Relaxed surfaces of Gd2MoO6 (C2/c)

Miller indices refer to the conventional cell with roughly a = 16.5 Å, b = 11.2 Å, c = 5.4 Å, beta = 108.3°. A slab's termination, or an adsorbate's site, needn't be the most stable one. Unless it was free, the lattice is the bulk crystal's, which may come from another functional.

A (42-1) slab with H added as an adsorbate (Gd24HMo12O72, net moment 1 μB), relaxed in r2SCAN with the first 34 atoms held:
109
Lattice="10.0482 0 0 -3.1716 15.2499 0 0 0 25.2937" pbc="T T F"
O 6.862 1.987 6.489
O 2.231 6.941 6.837
O 4.797 5.027 7.259
O -1.401 14.014 7.349
O 7.604 4.781 7.479
O 0.027 10.123 7.531
O 5.615 11.562 7.538
O 6.621 7.428 7.722
O 8.396 0.051 7.768
O 1.092 2.585 7.78
O 2.805 9.774 7.87
O 2.204 12.367 7.865
Mo 6.985 1.434 8.078
Mo 6.199 5.667 8.058
Gd -2.21 12.113 8.174
Gd 0.643 14.211 8.241
Gd 0.516 0.406 8.335
Gd 3.256 2.937 8.339
O 2.784 15.121 8.255
Gd -0.359 4.029 8.428
Gd -1.248 8.291 8.383
Gd 5.206 9.613 8.388
Mo 1.467 10.788 8.384
Mo 2.392 6.826 8.522
Gd 4.491 13.302 8.451
O 2.052 5.056 8.788
O 7.471 9.886 8.826
O 5.634 2.47 8.906
O 4.058 7.471 8.894
O 2.848 0.797 8.98
O 8.406 2.332 9.009
O 0.923 7.772 9.059
O -0.077 12.33 9.16
O 6.601 13.449 9.322
O 8.6 6.173 9.537
O 5.859 5.379 9.806
O 4.173 11.172 9.899
O 1.396 10.408 10.155
O 3.278 3.081 10.439
O 0.325 0.598 10.581
O -0.071 4.152 10.598
O -1.126 8.691 10.645
O 5.86 9.048 10.632
O 1.44 14.377 10.672
O 4.168 13.959 10.801
O 2.541 6.725 10.941
O -2.029 11.472 10.964
Mo 7.501 9.759 11.069
O 6.955 1.298 11.156
Gd 5.48 3.242 11.156
Gd 2.586 0.896 11.26
Mo 8.536 5.71 11.272
Gd 4.718 6.963 11.288
Gd 1.19 8.427 11.417
Gd 0.254 12.275 11.365
Gd 2 4.578 11.532
Gd 6.764 13.764 11.488
Mo 2.915 15.002 11.518
Gd 9.165 2.212 11.566
O 7.668 4.166 11.63
Mo 4.004 10.956 11.686
O 3.466 9.229 11.935
O -1.101 13.987 11.87
O 7.277 6.756 11.997
O -0.033 6.333 12.144
O 5.615 11.712 12.148
O 4.666 1.339 12.203
O 4.298 4.86 12.186
O 2.564 12.008 12.157
O 1.292 2.407 12.38
O 0.062 10.268 12.668
O 7.306 9.52 12.873
O 8.788 0.118 12.971
O 2.856 14.557 13.268
O 4.804 7.204 13.502
O 1.499 8.271 13.651
O 0.506 12.936 13.759
O 8.946 3.036 13.913
O 6.127 3.233 13.878
O 1.808 4.711 13.861
O -2.612 13.243 13.915
O 2.563 0.427 14.006
O 4.07 10.872 13.987
Gd 6.947 7.46 14.325
Gd 6.332 11.086 14.331
Mo -0.954 13.899 14.273
Gd 4.925 1.402 14.358
Gd 4.199 4.949 14.375
Mo -0.022 9.906 14.43
Gd 2.701 12.457 14.369
Gd 1.342 2.512 14.476
O 8.636 5.627 14.513
Gd 0.66 6.456 14.492
Gd 3.626 8.726 14.468
Mo 5.276 15.127 14.723
Mo 7.618 4.054 14.761
O 3.488 2.863 15.042
O -0.782 8.337 14.964
O -1.323 10.947 14.964
O 6.243 5.473 15.132
O 4.851 13.39 15.074
O 5.818 9.15 15.231
O 1.471 10.529 15.232
O 7.044 0.784 15.284
O 9.866 0.524 15.506
O 2.814 6.748 15.694
O -0.796 13.809 15.96
O 7.795 3.527 16.355
H 2.956 6.675 16.643

A (42-1) slab with H added as an adsorbate (Gd24HMo12O72, net moment 1 μB), relaxed in r2SCAN with the first 34 atoms held:
109
Lattice="10.0482 0 0 -3.1716 15.2499 0 0 0 25.2937" pbc="T T F"
O 6.862 1.987 6.489
O 2.231 6.941 6.837
O 4.797 5.027 7.259
O -1.401 14.014 7.349
O 7.604 4.781 7.479
O 0.027 10.123 7.531
O 5.615 11.562 7.538
O 6.621 7.428 7.722
O 8.396 0.051 7.768
O 1.092 2.585 7.78
O 2.805 9.774 7.87
O 2.204 12.367 7.865
Mo 6.985 1.434 8.078
Mo 6.199 5.667 8.058
Gd -2.21 12.113 8.174
Gd 0.643 14.211 8.241
Gd 0.516 0.406 8.335
Gd 3.256 2.937 8.339
O 2.784 15.121 8.255
Gd -0.359 4.029 8.428
Gd -1.248 8.291 8.383
Gd 5.206 9.613 8.388
Mo 1.467 10.788 8.384
Mo 2.392 6.826 8.522
Gd 4.491 13.302 8.451
O 2.052 5.056 8.788
O 7.471 9.886 8.826
O 5.634 2.47 8.906
O 4.058 7.471 8.894
O 2.848 0.797 8.98
O 8.406 2.332 9.009
O 0.923 7.772 9.059
O -0.077 12.33 9.16
O 6.601 13.449 9.322
O 8.603 6.145 9.541
O 5.859 5.372 9.811
O 4.131 11.188 9.933
O 1.41 10.42 10.158
O 3.287 3.089 10.438
O 0.343 0.573 10.569
O -0.065 4.128 10.592
O -1.128 8.698 10.61
O 5.828 9.015 10.61
O 1.432 14.42 10.696
O 4.151 13.966 10.804
O 2.525 6.741 10.956
Mo 7.455 9.788 11.047
O -2.027 11.518 11.003
O 6.955 1.317 11.18
Gd 5.471 3.291 11.163
Gd 2.614 0.898 11.256
Mo 8.534 5.706 11.282
Gd 4.711 6.964 11.291
Gd 1.113 8.426 11.4
Gd 0.2 12.268 11.368
Gd 9.192 2.179 11.512
Gd 1.997 4.581 11.54
Gd 6.791 13.734 11.489
Mo 2.918 15.019 11.539
O 7.698 4.144 11.693
Mo 3.953 10.965 11.687
O 3.48 9.257 11.905
O -1.094 14.013 11.899
O 7.266 6.743 11.973
O -0.041 6.324 12.143
O 5.579 11.66 12.133
O 2.561 12.021 12.135
O 4.682 1.389 12.237
O 4.264 4.874 12.229
O 1.303 2.369 12.372
O 0.038 10.3 12.666
O 7.252 9.507 12.918
O 8.794 0.083 12.954
O 2.845 14.56 13.28
O 4.858 7.227 13.501
O 1.452 8.347 13.62
O 1.727 4.654 13.848
O 0.501 12.922 13.763
O 6.166 3.375 13.945
O -2.612 13.239 13.924
O 9.03 2.893 13.955
O 4.033 10.863 13.963
O 2.62 0.42 14.057
Gd 6.945 7.579 14.29
Gd 6.331 11.05 14.327
Mo -0.949 13.889 14.29
Gd 4.925 1.461 14.377
O 8.499 5.586 14.411
Mo -0.028 9.898 14.422
Gd 2.687 12.433 14.403
Gd 1.39 2.475 14.477
Gd 4.019 5.093 14.465
Gd 0.743 6.51 14.547
Gd 3.59 8.633 14.579
Mo 7.756 3.949 14.688
Mo 5.274 15.135 14.707
O -0.789 8.318 14.967
O -1.341 10.922 14.97
O 3.507 2.906 15.067
O 4.793 13.424 15.096
O 7.079 0.878 15.229
O 1.442 10.544 15.247
O 5.8 9.165 15.286
O 2.759 6.731 15.432
O 9.88 0.488 15.496
O 6.082 5.653 15.512
O -0.797 13.772 15.975
O 7.849 3.623 16.35
H 6.25 5.546 16.452

A (42-1) slab with H added as an adsorbate (Gd24HMo12O72, net moment 1 μB), relaxed in r2SCAN with the first 34 atoms held:
109
Lattice="10.0482 0 0 -3.1716 15.2499 0 0 0 25.2937" pbc="T T F"
O 6.862 1.987 6.489
O 2.231 6.941 6.837
O 4.797 5.027 7.259
O -1.401 14.014 7.349
O 7.604 4.781 7.479
O 0.027 10.123 7.531
O 5.615 11.562 7.538
O 6.621 7.428 7.722
O 8.396 0.051 7.768
O 1.092 2.585 7.78
O 2.805 9.774 7.87
O 2.204 12.367 7.865
Mo 6.985 1.434 8.078
Mo 6.199 5.667 8.058
Gd -2.21 12.113 8.174
Gd 0.643 14.211 8.241
Gd 0.516 0.406 8.335
Gd 3.256 2.937 8.339
O 2.784 15.121 8.255
Gd -0.359 4.029 8.428
Gd -1.248 8.291 8.383
Gd 5.206 9.613 8.388
Mo 1.467 10.788 8.384
Mo 2.392 6.826 8.522
Gd 4.491 13.302 8.451
O 2.052 5.056 8.788
O 7.471 9.886 8.826
O 5.634 2.47 8.906
O 4.058 7.471 8.894
O 2.848 0.797 8.98
O 8.406 2.332 9.009
O 0.923 7.772 9.059
O -0.077 12.33 9.16
O 6.601 13.449 9.322
O 8.616 6.18 9.524
O 5.866 5.388 9.81
O 4.203 11.171 9.884
O 1.384 10.408 10.154
O 3.298 3.085 10.446
O 0.325 0.595 10.575
O -0.075 4.162 10.601
O -1.157 8.694 10.67
O 5.855 9.119 10.666
O 1.436 14.369 10.676
O 4.158 13.973 10.791
O 2.539 6.718 10.944
O -2.074 11.456 10.962
Mo 7.507 9.754 11.119
O 6.957 1.305 11.167
Gd 5.478 3.258 11.203
Gd 2.598 0.883 11.252
Mo 8.572 5.695 11.254
Gd 4.713 6.965 11.312
Gd 1.203 8.431 11.4
Gd 0.292 12.286 11.365
Gd 2.012 4.566 11.543
Gd 6.753 13.779 11.479
Mo 2.913 15.009 11.525
Gd 9.167 2.203 11.571
O 7.687 4.166 11.641
Mo 4.03 10.901 11.681
O 3.424 9.182 11.933
O -1.1 13.972 11.878
O 7.307 6.754 11.982
O -0.024 6.337 12.125
O 4.669 1.318 12.203
O 4.287 4.903 12.237
O 5.596 11.785 12.201
O 2.557 11.936 12.201
O 1.307 2.376 12.358
O -0.033 10.29 12.644
O 7.265 9.539 12.886
O 8.79 0.114 12.977
O 2.873 14.533 13.263
O 4.924 7.324 13.502
O 1.405 8.34 13.619
O 6.239 3.117 13.792
O 1.739 4.653 13.826
O 0.512 12.934 13.767
O 9.013 2.985 13.909
O -2.625 13.269 13.906
O 2.592 0.42 14.017
O 4.121 10.787 14.117
Gd 7.042 7.313 14.272
Gd 6.304 11.26 14.311
Mo -0.94 13.901 14.267
Gd 4.941 1.414 14.367
Mo -0.079 9.908 14.405
Gd 2.722 12.4 14.357
Gd 1.351 2.508 14.46
Gd 4.065 5.066 14.475
O 8.66 5.575 14.513
Gd 3.482 8.618 14.454
Gd 0.74 6.465 14.552
Mo 7.645 3.985 14.717
Mo 5.298 15.08 14.724
O -0.827 8.33 14.944
O 3.513 2.887 15.027
O 6.242 5.397 15.036
O -1.39 10.944 14.955
O 4.906 13.313 15.051
O 1.404 10.532 15.212
O 7.057 0.696 15.31
O 2.795 6.721 15.409
O 9.875 0.483 15.517
O 5.994 9.135 15.481
O -0.811 13.792 15.956
O 7.762 3.454 16.316
H 6.199 9.14 16.422
